Relaxed point defects in AgCuGa2Se4 (I-4)

Each is one defect in a periodic cell, named by the atoms that it adds and removes. Nearby atoms may have rearranged, and its site needn't be the most stable one. Unless it was free, the lattice is the bulk crystal's, which may come from another functional.

One Se vacancy (Ag8Cu8Ga16Se31), relaxed in r2SCAN:
63
Lattice="-11.5659 0 0 0 -11.5659 0 17.3488 17.3488 11.1503" pbc="T T T"
Ga -8.631 -8.717 0.005
Ag 0.017 -5.792 0.04
Ga -2.87 -2.883 0.02
Ga -8.664 -2.818 0.061
Ag -5.738 0.032 0.058
Se -1.481 1.54 1.433
Se -4.261 -7.323 1.458
Se 1.6 -7.312 1.484
Se -7.292 -4.243 1.49
Se -1.505 -4.233 1.507
Se -4.201 -1.508 1.52
Se -7.312 1.519 1.532
Se 1.584 -1.433 1.595
Cu -0.26 3.276 2.503
Ga -2.924 -5.758 2.783
Cu -5.762 -2.885 2.803
Cu 0.011 -2.826 2.816
Ga -2.842 0.05 2.837
Cu -5.826 2.953 2.803
Ga 2.951 -5.785 2.851
Ga 2.823 0.183 3.085
Se -4.445 -4.427 4.144
Se 1.37 -4.414 4.099
Se 4.462 -1.343 4.118
Se -4.419 1.392 4.109
Se -1.234 -1.223 4.156
Se 4.295 4.294 4.224
Se -1.438 4.443 4.162
Ag 2.065 1.964 4.899
Ag -2.803 -2.861 5.539
Ga 0.252 0.197 5.528
Ag 2.922 -2.882 5.568
Ga 5.793 0.016 5.602
Ga 0.071 5.741 5.568
Ga 5.744 5.714 5.581
Ag 8.684 2.818 5.665
Se 1.46 4.172 6.815
Se 4.349 1.461 6.9
Se 10.26 7.11 7.027
Se 1.417 10.227 7.05
Se 7.181 10.212 7.046
Se 10.263 1.327 7.079
Se 7.159 4.418 7.065
Se 4.417 7.117 7.052
Cu 2.839 5.653 8.246
Ga 5.75 2.875 8.331
Ga 11.598 8.682 8.335
Cu 2.963 11.631 8.309
Ga 11.596 2.898 8.359
Cu 8.707 5.782 8.363
Ga 5.798 8.667 8.351
Cu 8.668 11.593 8.404
Se 13.123 7.267 9.63
Se 4.252 4.261 9.676
Se 10.086 4.285 9.7
Se 7.333 7.3 9.677
Se 10.056 10.022 9.681
Se 4.276 10.064 9.662
Se 7.315 13.135 9.714
Se 13.13 13.1 9.693
Ga 14.469 8.674 11.109
Ag 11.569 11.584 11.139
Ag 5.84 17.287 11.148
